Relaxed surfaces of HfZr2C2 (Fddd)

Miller indices refer to the conventional cell with roughly a = 9.4 Å, b = 6.6 Å, c = 19.9 Å. A slab's termination, or an adsorbate's site, needn't be the most stable one. Unless it was free, the lattice is the bulk crystal's, which may come from another functional.

A (100) slab (24 C, 12 Hf and 24 Zr atoms), relaxed in r2SCAN:
60
Lattice="6.6384 0 0 -3.3192 9.9707 0 0 0 26.8155" pbc="T T F"
Zr 5.729 0.918 7.601
C 0.803 2.507 7.572
C 4.176 2.479 7.572
Zr -0.75 4.068 7.601
C 0.829 5.869 7.567
C 0.83 9.087 7.567
Zr 2.545 0.89 7.682
Zr 2.434 4.096 7.682
Hf -0.713 7.445 7.689
Hf 2.372 7.511 7.689
C 2.492 0.866 9.9
Hf 0.912 2.491 9.929
Hf 4.066 2.494 9.929
C 2.486 4.119 9.9
Zr 0.874 5.863 9.885
C -0.823 7.473 9.9
C 2.483 7.483 9.9
Zr 0.785 9.093 9.885
Zr 4.091 5.878 9.956
Zr -2.431 9.078 9.956
Zr 2.44 0.896 12.177
C 0.826 2.492 12.245
C 4.153 2.493 12.245
Zr 2.539 4.09 12.177
C 4.156 5.845 12.24
Hf -0.916 7.482 12.232
Hf 2.576 7.474 12.232
C -2.496 9.111 12.24
Zr 5.858 0.896 12.32
Zr -0.879 4.089 12.32
Zr 4.198 5.881 14.495
Zr -2.538 9.075 14.495
C 5.815 0.86 14.575
Hf 0.743 2.496 14.584
Hf 4.236 2.489 14.584
C -0.836 4.125 14.575
Zr 0.78 5.881 14.639
C -0.834 7.477 14.571
C 2.493 7.479 14.571
Zr 0.879 9.075 14.639
Zr 2.534 0.877 16.931
Zr 5.751 0.893 16.859
C 0.837 2.487 16.915
C 4.142 2.498 16.915
Zr -0.772 4.092 16.859
Zr 2.445 4.108 16.931
C 0.833 5.852 16.916
Hf -0.747 7.477 16.886
Hf 2.407 7.479 16.886
C 0.827 9.104 16.916
Hf 0.947 2.46 19.127
Hf 4.032 2.525 19.127
Zr 0.885 5.875 19.134
Zr 0.774 9.081 19.134
C 2.489 0.884 19.249
C 2.49 4.102 19.249
Zr 4.069 5.903 19.214
C -0.856 7.492 19.244
C 2.516 7.464 19.244
Zr -2.41 9.053 19.214

A (013) slab (40 C, 20 Hf and 40 Zr atoms), relaxed in r2SCAN:
100
Lattice="9.3427 0 0 0 14.0914 0 0 0 24.5537" pbc="T T F"
C 3.515 5.818 7.541
C 1.157 12.864 7.541
C 8.174 1.196 7.624
C 5.839 3.533 7.555
C 1.217 3.553 7.593
Zr 5.725 5.849 7.591
C 5.84 8.242 7.624
C 3.454 10.599 7.593
C 8.175 10.579 7.555
Zr 8.289 12.894 7.591
Zr 1.096 1.196 7.701
Zr 5.924 1.294 7.677
Hf 8.171 3.464 7.712
Hf 3.543 3.605 7.688
Zr 1.284 5.753 7.664
Zr 3.576 8.242 7.701
Zr 8.09 8.34 7.677
Hf 5.843 10.51 7.712
Hf 1.128 10.651 7.688
Zr 3.388 12.799 7.664
C 1.153 1.173 9.927
C 5.829 1.192 9.904
Hf 8.173 1.249 9.907
Zr 1.102 3.498 9.89
C 8.173 3.514 9.914
C 1.189 5.877 9.924
C 3.518 8.219 9.927
C 8.185 8.238 9.904
Hf 5.841 8.294 9.907
Zr 3.569 10.544 9.89
C 5.841 10.56 9.914
C 3.483 12.923 9.924
Hf 3.488 1.105 9.969
Zr 5.899 3.474 9.952
Zr 3.468 5.942 9.972
Zr 8.252 5.881 9.981
Hf 1.184 8.151 9.969
Zr 8.115 10.52 9.952
Zr 5.762 12.927 9.981
Zr 1.203 12.988 9.972
C 3.5 1.155 12.249
Zr 5.765 1.165 12.176
Hf 1.181 5.93 12.19
C 1.171 8.201 12.249
Zr 8.249 8.211 12.176
Hf 3.491 12.976 12.19
Zr 1.233 1.094 12.267
C 5.842 3.554 12.305
Zr 8.11 3.616 12.287
C 3.513 5.872 12.291
C 8.184 5.883 12.263
Zr 3.439 8.139 12.267
C 8.172 10.6 12.305
Zr 5.904 10.662 12.287
C 1.159 12.917 12.291
C 5.83 12.929 12.263
Zr 3.578 3.544 12.378
Hf 5.852 5.825 12.364
Zr 1.094 10.59 12.378
Hf 8.162 12.87 12.364
C 1.17 1.195 14.64
Zr 3.444 1.235 14.601
Hf 1.169 3.461 14.646
C 3.513 3.517 14.649
C 8.19 3.536 14.627
Hf 5.855 3.604 14.585
Zr 8.14 5.813 14.581
Zr 3.581 5.874 14.572
C 5.86 5.878 14.63
C 3.501 8.241 14.64
Zr 1.228 8.281 14.601
Hf 3.502 10.507 14.646
C 1.158 10.563 14.649
C 5.824 10.582 14.627
Hf 8.159 10.65 14.585
Zr 1.09 12.92 14.572
Zr 5.874 12.859 14.581
C 8.154 12.924 14.63
Zr 8.24 1.212 14.664
Zr 5.774 8.257 14.664
Hf 1.171 1.246 16.841
Hf 3.5 8.291 16.841
Hf 5.799 1.104 16.865
Zr 3.419 3.416 16.877
C 1.169 3.513 16.93
Zr 8.247 3.513 16.852
Zr 5.955 6.002 16.89
Hf 8.215 8.15 16.865
Zr 1.252 10.461 16.877
C 3.503 10.559 16.93
Zr 5.767 10.559 16.852
Zr 8.059 13.047 16.89
C 3.504 1.176 16.998
C 8.126 1.156 16.961
Zr 1.054 5.907 16.963
C 8.186 5.937 17.012
C 1.167 8.222 16.998
C 5.888 8.202 16.961
Zr 3.618 12.952 16.963
C 5.828 12.983 17.012

A (001) slab (16 C, 8 Hf and 16 Zr atoms), relaxed in r2SCAN:
40
Lattice="5.7305 0 0 -1.8854 5.4114 0 0 0 33.2156" pbc="T T F"
Zr 1.305 0.081 7.6
C -0.471 1.353 7.633
Zr 3.483 2.624 7.6
C 2.394 1.353 9.045
C -1.414 4.059 9.067
Hf 4.321 0.068 9.162
Hf 0.466 2.638 9.162
Zr 1.354 0.001 10.737
Zr 3.434 2.705 10.737
C -0.471 1.353 10.778
Zr 4.379 0.002 12.513
Zr 0.409 2.704 12.513
C -1.414 4.059 12.489
C -0.471 1.353 14.112
Hf 3.404 2.776 14.111
C 1.451 4.059 14.119
Hf -0.502 5.341 14.111
Zr 0.463 2.784 15.714
C -1.414 4.059 15.744
Zr 2.44 5.333 15.714
Zr 3.328 2.784 17.502
C 1.451 4.059 17.472
Zr -0.425 5.333 17.502
C 2.394 1.353 19.104
Hf 0.539 2.776 19.104
C -1.414 4.059 19.097
Hf 2.363 5.341 19.104
Zr 1.514 0.002 20.702
Zr 3.274 2.704 20.702
C 1.451 4.059 20.726
C 2.394 1.353 22.438
Zr 4.219 0.001 22.479
Zr 0.569 2.705 22.479
Hf 1.456 0.068 24.054
Hf 3.332 2.638 24.054
C 1.451 4.059 24.149
C -0.471 1.353 24.171
Zr 4.17 0.081 25.616
C 2.394 1.353 25.582
Zr 0.618 2.624 25.616

A (012) slab (32 C, 16 Hf and 32 Zr atoms), relaxed in r2SCAN:
80
Lattice="9.3427 0 0 4.6713 11.9784 0 0 0 25.7431" pbc="T T F"
Zr 13.038 10.524 7.546
C 5.822 10.474 7.656
Zr 7.995 10.593 7.652
C 3.529 8.451 8.031
C 8.147 8.508 8.065
Hf 5.836 8.425 8.222
Hf 10.513 8.457 8.197
C 10.512 6.246 8.574
Zr 3.407 6.282 8.627
Zr 8.252 6.249 8.657
C 8.171 3.892 8.922
Zr 10.389 3.93 8.97
Zr 5.941 3.878 9.076
C 1.137 1.736 9.413
C 5.875 1.715 9.41
Hf 8.186 1.75 9.449
Hf 3.471 1.658 9.51
C 8.151 11.368 9.746
Zr 10.451 11.356 9.845
Zr 5.84 11.469 9.79
Zr 8.258 8.956 10.342
C 10.515 8.974 10.327
Zr 12.786 8.897 10.396
C 3.499 6.673 10.827
C 8.19 6.682 10.845
Hf 10.506 6.739 10.807
Hf 5.851 6.612 10.903
C 5.858 4.375 11.292
Zr 8.138 4.457 11.317
Zr 3.57 4.404 11.355
Zr 5.772 2.034 11.644
Zr 1.217 2.023 11.748
C 3.492 2.055 11.686
Hf 8.154 11.8 12.024
C 5.827 11.765 12.134
C 10.508 11.762 12.113
Hf 12.845 11.727 12.247
C 12.841 9.484 12.639
Zr 10.574 9.554 12.603
Zr 5.765 9.493 12.685
Zr 8.111 7.045 13.14
Zr 3.577 7.106 13.058
C 5.844 7.115 13.104
Hf 5.841 4.872 13.496
C 3.516 4.834 13.609
C 8.177 4.837 13.63
Hf 10.531 4.798 13.719
Zr 3.454 2.597 13.995
C 1.18 2.566 14.057
Zr 8.242 2.586 14.099
Zr 1.101 0.216 14.388
Zr 5.876 0.164 14.426
C 8.156 0.245 14.451
Hf 12.834 9.987 14.84
C 5.844 9.925 14.916
Hf 8.179 9.86 14.936
C 10.495 9.917 14.898
Zr 5.899 7.702 15.347
C 8.17 7.625 15.416
Zr 10.428 7.643 15.401
Zr 8.235 5.243 15.898
Zr 3.503 5.13 15.953
C 10.535 5.231 15.997
Hf 1.2 2.962 16.233
C 3.534 2.884 16.33
Hf 5.828 2.87 16.295
C 8.139 2.905 16.334
Zr 8.074 0.742 16.667
Zr 3.625 0.69 16.773
C 5.843 0.728 16.821
Zr 5.936 10.317 17.117
Zr 10.433 10.35 17.086
C 8.173 10.353 17.169
Hf 8.172 8.142 17.546
Hf 3.506 8.174 17.521
C 5.814 8.148 17.713
C 10.539 8.091 17.678
Zr 10.69 6.005 18.091
C 3.521 6.125 18.087
Zr 5.647 6.075 18.197
